Relaxed structures from a DFT study of Pd on Ti's site at the top of the slip by 1/3[-12-10] on (10-10) in Ti (P63/mmc)

They can include metastable forms and reference structures, such as a clean host or a free molecule. Learned potentials proposed many of the starting structures, and made any amorphous part.

A guest at one site (PdTi143, net moment 1.7 μB), relaxed in r2SCAN with the slip held:
144
Lattice="5.8718 -9.2776 0 5.8718 9.2776 0 0.4404 0 23.0666" pbc="T T T"
Ti 5.873 -5.799 0.776
Ti 2.936 -1.161 0.773
Ti 5.871 -1.161 0.772
Ti 8.807 -1.158 0.775
Ti 2.936 3.481 0.773
Ti 5.871 3.48 0.772
Ti 8.807 3.477 0.775
Ti 5.873 8.119 0.776
Ti 4.406 -3.484 1.643
Ti 7.34 -3.476 1.648
Ti 1.47 1.16 1.638
Ti 4.405 1.16 1.641
Ti 10.273 1.16 1.648
Ti 4.406 5.803 1.643
Ti 7.34 5.796 1.648
Ti 7.336 1.16 1.65
Ti 4.402 -5.8 3.324
Ti 7.339 -5.801 3.313
Ti 1.467 -1.157 3.313
Ti 4.408 -1.163 3.304
Ti 7.338 -1.158 3.325
Ti 10.274 -1.158 3.324
Ti 4.408 3.482 3.304
Ti 7.338 3.478 3.325
Ti 5.868 -8.118 4.201
Ti 2.94 -3.487 4.204
Ti 5.875 -3.48 4.213
Ti 8.812 -3.471 4.204
Ti 2.945 1.16 4.196
Ti 5.86 1.16 4.217
Ti 8.8 1.16 4.219
Ti 5.875 5.799 4.213
Ti 2.941 -1.18 5.829
Ti 2.941 3.499 5.829
Ti 5.874 -5.8 5.854
Ti 5.865 -1.156 5.851
Ti 8.807 -1.153 5.863
Ti 5.865 3.475 5.851
Ti 8.807 3.472 5.863
Ti 5.874 8.119 5.854
Ti 1.491 1.16 6.702
Ti 4.422 -3.47 6.788
Ti 7.346 -3.484 6.783
Ti 4.35 1.16 6.785
Ti 7.308 1.16 6.801
Ti 10.29 1.16 6.781
Ti 4.422 5.789 6.788
Ti 7.346 5.804 6.783
Ti 4.422 -5.802 8.346
Ti 7.401 -5.844 8.338
Ti 10.294 -1.156 8.346
Ti 1.529 -1.115 8.338
Ti 7.308 -1.148 8.333
Ti 7.308 3.467 8.333
Ti 4.356 -1.139 8.375
Ti 4.356 3.458 8.375
Ti 2.941 -3.466 9.347
Ti 8.813 -3.492 9.347
Ti 5.8 -8.118 9.398
Ti 5.911 -3.477 9.4
Pd 2.842 1.16 9.429
Ti 8.825 1.16 9.378
Ti 5.911 5.796 9.4
Ti 5.93 1.16 9.544
Ti 4.842 -5.808 10.997
Ti 7.761 -5.729 11.005
Ti 1.889 -1.229 11.005
Ti 7.751 -1.157 10.975
Ti 10.713 -1.15 10.997
Ti 7.751 3.476 10.975
Ti 4.895 -1.186 11.074
Ti 4.895 3.505 11.074
Ti 3.443 1.16 11.87
Ti 6.319 -8.118 12.035
Ti 3.357 -3.488 12.039
Ti 9.229 -3.47 12.039
Ti 6.295 -3.48 12.068
Ti 6.323 1.16 12.125
Ti 9.236 1.16 12.051
Ti 6.295 5.799 12.068
Ti 6.298 -5.801 13.61
Ti 9.238 -1.167 13.611
Ti 3.379 -1.131 13.57
Ti 3.379 3.45 13.57
Ti 9.238 3.487 13.611
Ti 6.298 8.12 13.61
Ti 6.334 -1.173 13.655
Ti 6.334 3.492 13.655
Ti 4.827 -3.469 14.544
Ti 1.918 1.16 14.482
Ti 4.84 1.16 14.536
Ti 10.72 1.16 14.535
Ti 4.827 5.788 14.544
Ti 7.786 -3.5 14.551
Ti 7.793 1.16 14.57
Ti 7.786 5.819 14.551
Ti 4.841 -5.798 16.178
Ti 7.786 -5.813 16.169
Ti 4.836 -1.159 16.182
Ti 7.786 -1.167 16.193
Ti 10.713 -1.16 16.178
Ti 1.914 -1.145 16.169
Ti 4.836 3.478 16.182
Ti 7.786 3.487 16.193
Ti 6.315 -8.118 17.057
Ti 3.373 -3.478 17.078
Ti 6.312 -3.481 17.063
Ti 9.245 -3.481 17.078
Ti 3.379 1.16 17.061
Ti 6.31 1.16 17.068
Ti 9.253 1.16 17.08
Ti 6.312 5.801 17.063
Ti 6.312 -5.8 18.738
Ti 3.374 -1.155 18.743
Ti 6.311 -1.162 18.743
Ti 9.251 -1.161 18.749
Ti 3.374 3.474 18.743
Ti 6.311 3.481 18.743
Ti 9.251 3.481 18.749
Ti 6.312 8.119 18.738
Ti 4.844 -3.478 19.614
Ti 7.779 -3.479 19.615
Ti 1.906 1.16 19.61
Ti 4.846 1.16 19.612
Ti 7.78 1.16 19.612
Ti 10.719 1.16 19.614
Ti 4.844 5.798 19.614
Ti 7.779 5.799 19.615
Ti 4.846 -5.798 21.296
Ti 7.779 -5.801 21.294
Ti 1.907 -1.158 21.294
Ti 4.844 -1.16 21.295
Ti 7.78 -1.16 21.296
Ti 10.718 -1.161 21.296
Ti 4.844 3.479 21.295
Ti 7.78 3.48 21.296
Ti 6.31 -8.118 22.159
Ti 3.375 -3.48 22.159
Ti 6.313 -3.48 22.159
Ti 9.247 -3.478 22.159
Ti 3.377 1.16 22.156
Ti 6.313 1.16 22.159
Ti 9.248 1.16 22.158
Ti 6.313 5.799 22.159

A guest at one site (PdTi143, net moment 1.8 μB), relaxed in r2SCAN with the slip held:
144
Lattice="5.8718 -9.2776 0 5.8718 9.2776 0 0.4404 0 23.0666" pbc="T T T"
Ti 5.864 -5.799 0.782
Ti 2.933 -1.156 0.774
Ti 5.878 -1.161 0.781
Ti 8.804 -1.163 0.774
Ti 2.941 3.479 0.788
Ti 5.865 3.479 0.783
Ti 8.812 3.479 0.778
Ti 5.878 8.119 0.781
Ti 4.401 -3.468 1.649
Ti 10.273 1.149 1.649
Ti 7.341 1.162 1.646
Ti 7.341 5.796 1.646
Ti 7.342 -3.493 1.655
Ti 1.471 1.174 1.655
Ti 4.403 1.157 1.657
Ti 4.403 5.801 1.657
Ti 4.402 -5.799 3.304
Ti 1.477 -1.159 3.303
Ti 4.402 -1.153 3.342
Ti 7.349 -1.161 3.303
Ti 10.274 -1.167 3.342
Ti 4.4 3.479 3.33
Ti 7.337 3.479 3.323
Ti 7.334 -5.799 3.361
Ti 5.873 -8.123 4.201
Ti 2.934 -3.476 4.209
Ti 5.873 -3.474 4.201
Ti 8.8 -3.497 4.227
Ti 2.928 1.178 4.227
Ti 5.88 1.161 4.21
Ti 8.806 1.157 4.209
Ti 5.88 5.797 4.21
Ti 5.797 -5.799 5.806
Ti 5.91 -1.183 5.843
Ti 8.791 -1.191 5.847
Ti 2.919 -1.129 5.847
Ti 8.798 3.479 5.847
Ti 5.91 8.142 5.843
Ti 2.982 3.479 5.936
Ti 5.869 3.479 5.867
Ti 7.323 -3.566 6.83
Ti 4.379 -3.446 6.755
Ti 4.443 1.135 6.774
Ti 7.342 1.146 6.771
Ti 10.251 1.127 6.755
Ti 1.451 1.247 6.83
Ti 4.443 5.823 6.774
Ti 7.342 5.812 6.771
Ti 4.483 -5.799 8.294
Ti 7.357 -1.201 8.303
Ti 1.485 -1.118 8.303
Ti 7.355 3.479 8.318
Pd 7.213 -5.799 8.445
Ti 4.43 -1.162 8.361
Ti 10.302 -1.158 8.361
Ti 4.35 3.479 8.354
Ti 8.815 -3.45 9.307
Ti 2.943 1.131 9.307
Ti 5.844 -8.159 9.398
Ti 2.956 -3.505 9.36
Ti 5.844 -3.438 9.398
Ti 5.872 1.205 9.425
Ti 8.828 1.185 9.36
Ti 5.872 5.754 9.425
Ti 4.832 -5.799 10.983
Ti 7.792 -5.799 10.96
Ti 4.849 -1.155 11.023
Ti 7.756 -1.182 10.968
Ti 10.721 -1.165 11.023
Ti 1.885 -1.137 10.968
Ti 7.78 3.479 10.979
Ti 4.883 3.479 11.078
Ti 6.307 -8.113 12.047
Ti 3.366 -3.472 12.035
Ti 6.307 -3.484 12.047
Ti 9.246 -3.498 11.986
Ti 3.374 1.179 11.986
Ti 9.238 1.153 12.035
Ti 6.329 1.157 12.076
Ti 6.329 5.801 12.076
Ti 6.31 -5.799 13.607
Ti 6.316 -1.164 13.617
Ti 9.24 -1.174 13.593
Ti 3.369 -1.145 13.593
Ti 3.367 3.479 13.608
Ti 6.332 3.479 13.645
Ti 9.247 3.479 13.603
Ti 6.316 8.122 13.617
Ti 4.84 -3.474 14.538
Ti 7.781 -3.484 14.534
Ti 1.909 1.164 14.534
Ti 4.841 1.166 14.532
Ti 10.712 1.154 14.538
Ti 4.841 5.793 14.532
Ti 7.786 1.157 14.558
Ti 7.786 5.801 14.558
Ti 4.842 -5.799 16.175
Ti 7.779 -5.799 16.178
Ti 1.912 -1.154 16.18
Ti 4.84 -1.157 16.176
Ti 7.783 -1.166 16.18
Ti 10.712 -1.163 16.176
Ti 4.843 3.479 16.183
Ti 7.788 3.479 16.194
Ti 6.312 -8.119 17.067
Ti 3.379 -3.478 17.079
Ti 6.312 -3.478 17.067
Ti 9.248 -3.481 17.069
Ti 3.376 1.162 17.069
Ti 6.311 1.16 17.068
Ti 9.251 1.158 17.079
Ti 6.311 5.799 17.068
Ti 6.31 -5.799 18.742
Ti 3.376 -1.156 18.744
Ti 6.313 -1.16 18.742
Ti 9.248 -1.163 18.744
Ti 3.376 3.479 18.747
Ti 6.311 3.479 18.747
Ti 9.252 3.479 18.75
Ti 6.313 8.118 18.742
Ti 4.845 -3.476 19.618
Ti 7.779 -3.482 19.616
Ti 1.907 1.162 19.616
Ti 4.844 1.159 19.617
Ti 7.78 1.16 19.616
Ti 10.717 1.156 19.618
Ti 4.844 5.799 19.617
Ti 7.78 5.798 19.616
Ti 4.847 -5.799 21.296
Ti 7.779 -5.799 21.306
Ti 1.909 -1.16 21.295
Ti 4.845 -1.159 21.302
Ti 7.781 -1.16 21.295
Ti 10.716 -1.16 21.302
Ti 4.844 3.479 21.298
Ti 7.778 3.479 21.303
Ti 6.313 -8.119 22.166
Ti 3.377 -3.479 22.161
Ti 6.313 -3.478 22.166
Ti 9.248 -3.482 22.165
Ti 3.377 1.163 22.165
Ti 6.31 1.16 22.164
Ti 9.249 1.16 22.161
Ti 6.31 5.799 22.164

A guest at one site (PdTi143, net moment 0.8 μB), relaxed in r2SCAN with the slip held:
144
Lattice="5.8718 -9.2776 0 5.8718 9.2776 0 0.4404 0 23.0666" pbc="T T T"
Ti 5.87 -5.801 0.77
Ti 2.938 -1.157 0.77
Ti 5.873 -1.161 0.786
Ti 8.807 -1.162 0.78
Ti 2.938 3.476 0.77
Ti 5.873 3.48 0.786
Ti 8.807 3.482 0.78
Ti 5.87 8.121 0.77
Ti 7.341 -3.473 1.643
Ti 1.471 1.16 1.65
Ti 10.269 1.16 1.646
Ti 7.341 5.793 1.643
Ti 4.402 -3.476 1.652
Ti 4.406 1.16 1.651
Ti 7.342 1.16 1.654
Ti 4.402 5.795 1.652
Ti 4.405 -5.798 3.314
Ti 7.34 -5.768 3.303
Ti 1.468 -1.191 3.303
Ti 4.398 -1.151 3.324
Ti 10.277 -1.16 3.314
Ti 7.344 -1.141 3.334
Ti 4.398 3.471 3.324
Ti 7.344 3.461 3.334
Ti 5.906 -8.118 4.146
Ti 2.943 -3.476 4.215
Ti 5.864 -3.471 4.205
Ti 8.815 -3.483 4.215
Ti 2.889 1.16 4.172
Ti 5.844 1.16 4.235
Ti 8.849 1.16 4.241
Ti 5.864 5.79 4.205
Ti 5.872 -5.822 5.844
Ti 5.872 8.142 5.844
Ti 5.868 -1.157 5.855
Ti 8.815 -1.159 5.851
Ti 2.932 -1.139 5.878
Ti 2.932 3.458 5.878
Ti 5.868 3.476 5.855
Ti 8.815 3.478 5.851
Ti 7.32 -3.537 6.743
Pd 1.455 1.16 6.684
Ti 7.32 5.856 6.743
Ti 4.411 -3.466 6.767
Ti 7.339 1.16 6.776
Ti 4.411 5.786 6.767
Ti 4.442 1.16 6.854
Ti 10.276 1.16 6.866
Ti 7.322 -5.8 8.281
Ti 1.45 -1.158 8.281
Ti 7.344 -1.155 8.299
Ti 7.344 3.475 8.299
Ti 4.379 -5.752 8.379
Ti 4.442 -1.172 8.427
Ti 10.251 -1.206 8.379
Ti 4.442 3.491 8.427
Ti 2.881 1.16 9.216
Ti 2.899 -3.453 9.312
Ti 8.771 -3.505 9.312
Ti 5.851 -8.118 9.366
Ti 8.822 1.16 9.361
Ti 5.922 -3.483 9.452
Ti 5.907 1.16 9.477
Ti 5.922 5.802 9.452
Ti 7.759 -5.841 10.889
Ti 7.747 -1.185 10.935
Ti 1.887 -1.117 10.889
Ti 7.747 3.504 10.935
Ti 4.853 -5.801 11.053
Ti 4.89 -1.159 11.11
Ti 10.725 -1.157 11.053
Ti 4.89 3.479 11.11
Ti 6.317 -8.118 12.037
Ti 3.354 -3.469 12.001
Ti 9.226 -3.489 12.001
Ti 3.387 1.16 11.97
Ti 9.211 1.16 12.042
Ti 6.328 -3.496 12.094
Ti 6.346 1.16 12.114
Ti 6.328 5.815 12.094
Ti 6.324 -5.81 13.623
Ti 3.359 -1.152 13.602
Ti 6.336 -1.163 13.648
Ti 9.23 -1.169 13.603
Ti 3.359 3.471 13.602
Ti 6.336 3.482 13.648
Ti 9.23 3.489 13.603
Ti 6.324 8.129 13.623
Ti 4.84 -3.476 14.529
Ti 1.916 1.16 14.533
Ti 4.84 1.16 14.532
Ti 10.708 1.16 14.526
Ti 4.84 5.795 14.529
Ti 7.782 -3.485 14.559
Ti 7.789 1.16 14.579
Ti 7.782 5.805 14.559
Ti 4.838 -5.799 16.172
Ti 7.783 -5.805 16.187
Ti 1.911 -1.153 16.187
Ti 4.841 -1.159 16.178
Ti 7.787 -1.165 16.201
Ti 10.71 -1.16 16.172
Ti 4.841 3.479 16.178
Ti 7.787 3.484 16.201
Ti 6.309 -8.118 17.062
Ti 3.38 -3.476 17.077
Ti 6.308 -3.481 17.069
Ti 9.252 -3.482 17.077
Ti 3.38 1.16 17.073
Ti 6.309 1.16 17.072
Ti 9.253 1.16 17.085
Ti 6.308 5.801 17.069
Ti 6.309 -5.801 18.742
Ti 3.378 -1.158 18.747
Ti 6.31 -1.161 18.747
Ti 3.378 3.477 18.747
Ti 6.31 3.48 18.747
Ti 6.309 8.12 18.742
Ti 9.252 -1.163 18.751
Ti 9.252 3.482 18.751
Ti 4.845 -3.478 19.619
Ti 7.779 -3.479 19.614
Ti 1.908 1.16 19.613
Ti 4.846 1.16 19.618
Ti 7.78 1.16 19.617
Ti 10.715 1.16 19.619
Ti 4.845 5.797 19.619
Ti 7.779 5.799 19.614
Ti 4.847 -5.799 21.3
Ti 7.779 -5.796 21.298
Ti 1.908 -1.162 21.298
Ti 4.843 -1.158 21.301
Ti 7.779 -1.158 21.299
Ti 10.719 -1.159 21.3
Ti 4.843 3.478 21.301
Ti 7.779 3.478 21.299
Ti 6.316 -8.118 22.161
Ti 3.377 -3.481 22.16
Ti 6.311 -3.475 22.164
Ti 9.249 -3.477 22.16
Ti 3.373 1.16 22.16
Ti 6.311 1.16 22.169
Ti 9.249 1.16 22.166
Ti 6.311 5.795 22.164

A guest at one site (PdTi143, net moment 0.1 μB), relaxed in r2SCAN with the slip held:
144
Lattice="5.8718 -9.2776 0 5.8718 9.2776 0 0.4404 0 23.0666" pbc="T T T"
Ti 5.874 -5.799 0.715
Ti 5.87 3.479 0.714
Ti 5.872 -1.159 0.794
Ti 8.808 -1.23 0.764
Ti 2.936 -1.089 0.764
Pd 2.935 3.479 0.797
Ti 8.808 3.479 0.772
Ti 5.872 8.118 0.794
Ti 4.401 -3.48 1.63
Ti 7.352 -3.487 1.635
Ti 1.48 1.168 1.635
Ti 4.391 1.169 1.635
Ti 7.343 1.161 1.63
Ti 10.273 1.161 1.63
Ti 4.391 5.79 1.635
Ti 7.343 5.797 1.63
Ti 4.434 -5.799 3.285
Ti 7.392 -5.799 3.338
Ti 1.472 -1.167 3.306
Ti 4.4 -1.167 3.306
Ti 7.343 -1.152 3.306
Ti 10.272 -1.152 3.306
Ti 4.352 3.479 3.339
Ti 7.31 3.479 3.285
Ti 5.879 -8.116 4.192
Ti 2.936 -3.498 4.191
Ti 5.879 -3.481 4.192
Ti 8.808 -3.448 4.23
Ti 2.936 1.129 4.23
Ti 5.864 1.162 4.191
Ti 8.808 1.179 4.191
Ti 5.864 5.796 4.191
Ti 5.876 -5.799 5.829
Ti 2.936 -1.168 5.843
Ti 5.872 -1.16 5.831
Ti 8.808 -1.151 5.843
Ti 2.935 3.479 5.838
Ti 5.867 3.479 5.828
Ti 8.808 3.479 5.828
Ti 5.872 8.118 5.831
Ti 4.404 -3.481 6.761
Ti 7.336 -3.479 6.784
Ti 1.465 1.159 6.784
Ti 4.407 1.16 6.783
Ti 7.34 1.161 6.761
Ti 10.276 1.161 6.761
Ti 4.407 5.799 6.783
Ti 7.34 5.798 6.761
Ti 4.405 -5.799 8.333
Ti 7.339 -5.799 8.34
Ti 1.467 -1.164 8.339
Ti 4.406 -1.165 8.339
Ti 7.338 -1.155 8.339
Ti 10.278 -1.155 8.339
Ti 4.403 3.479 8.339
Ti 7.338 3.479 8.331
Ti 5.871 -8.118 9.383
Ti 2.935 -3.483 9.381
Ti 5.871 -3.479 9.383
Ti 8.808 -3.477 9.384
Ti 2.936 1.158 9.384
Ti 5.873 1.162 9.384
Ti 8.807 1.164 9.381
Ti 5.873 5.796 9.384
Ti 4.845 -5.799 11.006
Ti 7.784 -5.799 11.011
Ti 1.908 -1.163 11.007
Ti 4.844 -1.162 11.007
Ti 7.78 -1.157 11.007
Ti 10.715 -1.157 11.007
Ti 4.844 3.479 11.01
Ti 7.778 3.479 11.003
Ti 3.376 -3.481 12.049
Ti 9.248 1.162 12.049
Ti 6.314 -8.119 12.051
Ti 6.314 -3.478 12.051
Ti 9.249 -3.48 12.052
Ti 3.377 1.161 12.052
Ti 6.31 1.159 12.052
Ti 6.31 5.799 12.052
Ti 6.313 -5.799 13.62
Ti 3.376 -1.159 13.618
Ti 6.312 -1.16 13.622
Ti 9.248 -1.16 13.618
Ti 3.377 3.479 13.628
Ti 6.312 3.479 13.62
Ti 9.248 3.479 13.623
Ti 6.312 8.118 13.622
Ti 4.845 -3.478 14.549
Ti 7.779 1.159 14.549
Ti 10.717 1.159 14.549
Ti 7.779 5.8 14.549
Ti 7.78 -3.481 14.555
Ti 1.909 1.162 14.555
Ti 4.844 1.162 14.556
Ti 4.844 5.796 14.556
Ti 4.85 -5.799 16.191
Ti 7.777 -5.799 16.201
Ti 1.913 -1.159 16.19
Ti 4.84 -1.159 16.19
Ti 7.784 -1.16 16.19
Ti 10.712 -1.16 16.19
Ti 4.848 3.479 16.201
Ti 7.774 3.479 16.191
Ti 6.315 -8.124 17.082
Ti 3.376 -3.481 17.074
Ti 6.315 -3.473 17.082
Ti 9.248 -3.492 17.086
Ti 3.376 1.173 17.086
Ti 6.31 1.154 17.082
Ti 9.248 1.162 17.074
Ti 6.31 5.805 17.082
Ti 3.376 -1.151 18.736
Ti 9.248 -1.168 18.736
Ti 6.312 -5.799 18.754
Ti 6.312 -1.16 18.771
Ti 3.377 3.479 18.797
Ti 6.313 3.479 18.754
Ti 9.248 3.479 18.753
Ti 6.312 8.118 18.771
Ti 4.834 -3.477 19.61
Ti 7.781 -3.486 19.628
Ti 1.909 1.167 19.628
Ti 4.843 1.166 19.628
Ti 7.79 1.157 19.61
Ti 10.706 1.157 19.61
Ti 4.843 5.792 19.628
Ti 7.79 5.801 19.61
Ti 4.846 -5.799 21.299
Ti 7.73 -5.799 21.34
Ti 1.931 -1.15 21.299
Ti 4.821 -1.15 21.299
Ti 7.803 -1.169 21.299
Ti 10.693 -1.169 21.299
Ti 4.894 3.479 21.339
Ti 7.778 3.479 21.299
Ti 6.29 -8.15 22.142
Ti 6.29 -3.447 22.142
Ti 6.334 1.127 22.141
Ti 6.334 5.831 22.141
Ti 3.376 -3.48 22.158
Ti 9.249 -3.508 22.185
Ti 3.377 1.189 22.185
Ti 9.248 1.161 22.158

A guest at one site (PdTi143), relaxed in r2SCAN with the slip held:
144
Lattice="5.8718 -9.2776 0 5.8718 9.2776 0 0.4404 0 23.0666" pbc="T T T"
Ti 5.84 3.479 0.741
Ti 8.84 3.479 0.742
Ti 5.925 -5.799 0.797
Ti 2.932 -1.166 0.763
Ti 5.877 -1.153 0.764
Ti 8.804 -1.153 0.763
Ti 2.881 3.479 0.795
Ti 5.877 8.111 0.764
Ti 4.411 -3.482 1.631
Ti 4.396 1.162 1.63
Ti 7.34 1.181 1.63
Ti 10.283 1.162 1.631
Ti 4.396 5.796 1.63
Ti 7.34 5.777 1.63
Ti 7.34 -3.448 1.668
Ti 1.468 1.128 1.668
Ti 4.407 -5.799 3.303
Ti 7.339 -5.799 3.312
Ti 1.468 -1.167 3.317
Ti 4.404 -1.16 3.305
Ti 7.34 -1.152 3.317
Ti 10.276 -1.159 3.305
Ti 4.4 3.479 3.302
Ti 7.34 3.479 3.303
Ti 5.869 -8.117 4.214
Ti 2.937 -3.48 4.194
Ti 5.869 -3.48 4.214
Ti 8.811 -3.48 4.214
Ti 2.939 1.16 4.214
Ti 5.871 1.16 4.194
Ti 8.808 1.161 4.194
Ti 5.871 5.798 4.194
Ti 5.873 -5.799 5.844
Ti 2.938 -1.165 5.84
Ti 5.87 -1.155 5.84
Ti 8.81 -1.155 5.84
Ti 2.934 3.479 5.842
Ti 5.869 3.479 5.831
Ti 8.81 3.479 5.833
Ti 5.87 8.113 5.84
Ti 4.405 -3.48 6.773
Ti 7.34 -3.476 6.775
Ti 1.469 1.157 6.775
Ti 4.403 1.16 6.774
Ti 7.339 1.163 6.77
Ti 10.277 1.161 6.773
Ti 4.403 5.799 6.774
Ti 7.339 5.795 6.77
Ti 4.399 -5.799 8.344
Ti 7.34 -5.799 8.346
Ti 1.469 -1.161 8.342
Ti 4.404 -1.16 8.342
Ti 7.341 -1.159 8.342
Ti 10.276 -1.159 8.342
Ti 4.407 3.479 8.338
Ti 7.338 3.479 8.338
Ti 5.871 -8.116 9.388
Ti 2.934 -3.478 9.383
Ti 5.871 -3.481 9.388
Ti 8.81 -3.481 9.392
Ti 2.939 1.162 9.392
Ti 5.872 1.158 9.385
Ti 8.805 1.159 9.383
Ti 5.872 5.8 9.385
Ti 4.848 -5.799 11.014
Ti 7.782 -5.799 11.021
Ti 1.908 -1.159 11.01
Ti 4.844 -1.159 11.012
Ti 7.78 -1.16 11.01
Ti 10.715 -1.16 11.012
Ti 4.84 3.479 11.005
Ti 7.78 3.479 11.01
Ti 3.377 -3.479 12.049
Ti 9.249 1.16 12.049
Ti 6.314 -8.116 12.055
Ti 6.314 -3.481 12.055
Ti 9.248 -3.481 12.059
Ti 3.376 1.161 12.059
Ti 6.31 1.16 12.05
Ti 6.31 5.798 12.05
Ti 6.31 -5.799 13.635
Ti 3.373 -1.16 13.624
Ti 6.315 -1.161 13.623
Ti 9.245 -1.16 13.624
Ti 3.381 3.479 13.634
Ti 6.307 3.479 13.623
Ti 9.252 3.479 13.624
Ti 6.315 8.119 13.623
Ti 7.78 1.161 14.546
Ti 7.78 5.797 14.546
Ti 4.845 -3.474 14.554
Ti 7.781 -3.493 14.56
Ti 1.909 1.173 14.56
Ti 4.843 1.154 14.555
Ti 10.717 1.155 14.554
Ti 4.843 5.805 14.555
Ti 4.843 -5.799 16.192
Ti 7.781 -5.799 16.239
Ti 1.908 -1.152 16.174
Ti 4.845 -1.16 16.21
Ti 7.78 -1.167 16.174
Ti 10.716 -1.159 16.21
Ti 4.845 3.479 16.192
Ti 7.78 3.479 16.19
Ti 6.313 -8.111 17.084
Ti 3.366 -3.476 17.068
Ti 6.313 -3.486 17.084
Ti 9.248 -3.485 17.085
Ti 3.376 1.166 17.085
Ti 6.322 1.157 17.068
Ti 9.238 1.157 17.068
Ti 6.322 5.801 17.068
Ti 3.353 -1.15 18.748
Ti 6.336 -1.17 18.748
Ti 9.225 -1.169 18.748
Ti 6.309 3.479 18.747
Ti 9.25 3.479 18.746
Ti 6.336 8.128 18.748
Ti 6.26 -5.799 18.787
Ti 3.429 3.479 18.786
Ti 7.781 -3.509 19.639
Ti 4.821 -3.445 19.599
Ti 4.867 1.125 19.599
Ti 10.693 1.126 19.599
Ti 1.909 1.19 19.639
Ti 7.78 1.161 19.614
Ti 4.867 5.833 19.599
Ti 7.78 5.797 19.614
Ti 4.846 -5.799 21.235
Ti 4.842 3.479 21.234
Pd 7.778 -5.799 21.311
Ti 4.845 -1.16 21.321
Ti 7.781 -1.229 21.287
Ti 10.716 -1.159 21.321
Ti 1.909 -1.09 21.287
Ti 7.781 3.479 21.295
Ti 3.374 -3.48 22.146
Ti 9.234 -3.491 22.15
Ti 3.363 1.171 22.15
Ti 6.314 1.16 22.145
Ti 9.246 1.16 22.146
Ti 6.314 5.798 22.145
Ti 6.326 -8.105 22.151
Ti 6.326 -3.492 22.151
